Relaxed surfaces of VMg2B4 (R-3m)

Miller indices refer to the conventional cell with roughly a = 3.0 Å, c = 27.2 Å. A slab's termination, or an adsorbate's site, needn't be the most stable one. Unless it was free, the lattice is the bulk crystal's, which may come from another functional.

A (0001) slab (8 B, 4 Mg and 2 V atoms), relaxed in RPBE:
14
Lattice="3.036 0 0 0 5.2563 0 0 0 21.3064" pbc="T T F"
Mg 0 0.002 7.222
Mg 1.518 2.63 7.222
B 1.518 0.878 9.106
B 0 1.754 9.107
B 0 3.506 9.106
B 1.518 4.382 9.107
V 0 0.002 10.653
V 1.518 2.63 10.653
B 1.518 0.879 12.199
B 0 1.754 12.2
B 0 3.507 12.199
B 1.518 4.382 12.2
Mg 0 0.002 14.084
Mg 1.518 2.63 14.084

A (0001) slab with Cl added as an adsorbate (16 B, 1 Cl, 8 Mg and 4 V atoms), relaxed in RPBE with the first 16 atoms held:
29
Lattice="3.036 5.2563 0 -3.036 5.2563 0 0 0 21.3064" pbc="T T F"
Mg 0 0.002 5.972
Mg -1.518 2.63 5.972
Mg 1.518 2.63 5.972
Mg 0 5.258 5.972
B 0 1.754 7.857
B 0 3.506 7.856
B -1.518 4.382 7.857
B 1.518 4.382 7.857
B -1.518 6.135 7.856
B 1.518 6.135 7.856
B 0 7.01 7.857
B 0 8.763 7.856
V 0 0.002 9.403
V -1.518 2.63 9.403
V 1.518 2.63 9.403
V 0 5.258 9.403
B -1.517 6.135 10.924
B 1.516 6.135 10.925
B -0.001 7.01 10.916
B 0 8.761 10.925
B 0 1.764 10.962
B 0 3.506 10.993
B -1.51 4.377 10.962
B 1.509 4.377 10.96
Mg -0.002 5.304 12.809
Mg 3.034 5.257 12.764
Mg -1.48 7.862 12.809
Mg 1.475 7.862 12.806
Cl -0.015 3.496 14.606

A (0001) slab with Cl added as an adsorbate (16 B, 1 Cl, 8 Mg and 4 V atoms), relaxed in RPBE with the first 16 atoms held:
29
Lattice="3.036 5.2563 0 -3.036 5.2563 0 0 0 21.3064" pbc="T T F"
Mg 0 0.002 5.972
Mg -1.518 2.63 5.972
Mg 1.518 2.63 5.972
Mg 0 5.258 5.972
B 0 1.754 7.857
B 0 3.506 7.856
B -1.518 4.382 7.857
B 1.518 4.382 7.857
B -1.518 6.135 7.856
B 1.518 6.135 7.856
B 0 7.01 7.857
B 0 8.763 7.856
V 0 0.002 9.403
V -1.518 2.63 9.403
V 1.518 2.63 9.403
V 0 5.258 9.403
B -1.513 4.379 10.937
B 1.513 4.379 10.937
B -1.523 6.137 10.937
B 1.523 6.137 10.937
B 0 7.011 10.923
B 0 8.762 10.922
B 0 1.757 10.988
B 0 3.503 10.987
Mg 0 5.275 12.802
Mg -1.464 7.887 12.784
Mg 1.464 7.887 12.784
Mg 0 10.499 12.802
Cl 0 2.63 14.668

A (0001) slab with Cl added as an adsorbate (16 B, 1 Cl, 8 Mg and 4 V atoms), relaxed in RPBE with the first 16 atoms held:
29
Lattice="3.036 5.2563 0 -3.036 5.2563 0 0 0 21.3064" pbc="T T F"
Mg 0 0.002 5.972
Mg -1.518 2.63 5.972
Mg 1.518 2.63 5.972
Mg 0 5.258 5.972
B 0 1.754 7.857
B 0 3.506 7.856
B -1.518 4.382 7.857
B 1.518 4.382 7.857
B -1.518 6.135 7.856
B 1.518 6.135 7.856
B 0 7.01 7.857
B 0 8.763 7.856
V 0 0.002 9.403
V -1.518 2.63 9.403
V 1.518 2.63 9.403
V 0 5.258 9.403
B -1.518 4.381 10.895
B 1.518 6.136 10.895
B -0.003 1.752 10.963
B -0.003 3.509 10.962
B 1.518 4.388 10.963
B -1.518 6.129 10.962
B 0.003 7.008 10.963
B 0.003 8.765 10.962
Mg 1.518 2.63 12.638
Mg 0 0.002 12.829
Mg -1.518 2.63 12.828
Mg 0 5.258 12.829
Cl 1.518 2.63 14.925

A (0001) slab with OH added as an adsorbate (16 B, 1 H, 8 Mg, 1 O and 4 V atoms), relaxed in RPBE with the first 16 atoms held:
30
Lattice="3.036 5.2563 0 -3.036 5.2563 0 0 0 21.3064" pbc="T T F"
Mg 0 0.002 5.972
Mg -1.518 2.63 5.972
Mg 1.518 2.63 5.972
Mg 0 5.258 5.972
B 0 1.754 7.857
B 0 3.506 7.856
B -1.518 4.382 7.857
B 1.518 4.382 7.857
B -1.518 6.135 7.856
B 1.518 6.135 7.856
B 0 7.01 7.857
B 0 8.763 7.856
V 0 0.002 9.403
V -1.518 2.63 9.403
V 1.518 2.63 9.403
V 0 5.258 9.403
B 0.002 3.508 10.941
B 1.518 4.382 10.931
B -1.518 6.135 10.948
B 1.518 6.132 10.941
B -0.003 8.764 10.941
B 0.009 1.749 10.957
B -1.518 4.393 10.957
B -0.009 7.005 10.957
Mg -1.519 2.631 12.775
Mg 1.517 2.65 12.852
Mg 0.017 5.249 12.852
Mg 3.019 5.249 12.852
O -1.518 6.134 13.942
H -1.518 6.135 14.913

A (0001) slab with OH added as an adsorbate (16 B, 1 H, 8 Mg, 1 O and 4 V atoms), relaxed in RPBE with the first 16 atoms held:
30
Lattice="3.036 5.2563 0 -3.036 5.2563 0 0 0 21.3064" pbc="T T F"
Mg 0 0.002 5.972
Mg -1.518 2.63 5.972
Mg 1.518 2.63 5.972
Mg 0 5.258 5.972
B 0 1.754 7.857
B 0 3.506 7.856
B -1.518 4.382 7.857
B 1.518 4.382 7.857
B -1.518 6.135 7.856
B 1.518 6.135 7.856
B 0 7.01 7.857
B 0 8.763 7.856
V 0 0.002 9.403
V -1.518 2.63 9.403
V 1.518 2.63 9.403
V 0 5.258 9.403
B -1.513 4.378 10.947
B 1.512 4.378 10.947
B -1.524 6.139 10.947
B 1.523 6.139 10.946
B 0 7.011 10.931
B 0 8.762 10.93
B 0 1.757 10.965
B 0 3.503 10.964
Mg 0.001 0.018 12.832
Mg 0.001 5.242 12.832
Mg -1.461 7.887 12.814
Mg 1.46 7.887 12.812
O -0.001 2.63 14.028
H -0.003 2.63 14.996
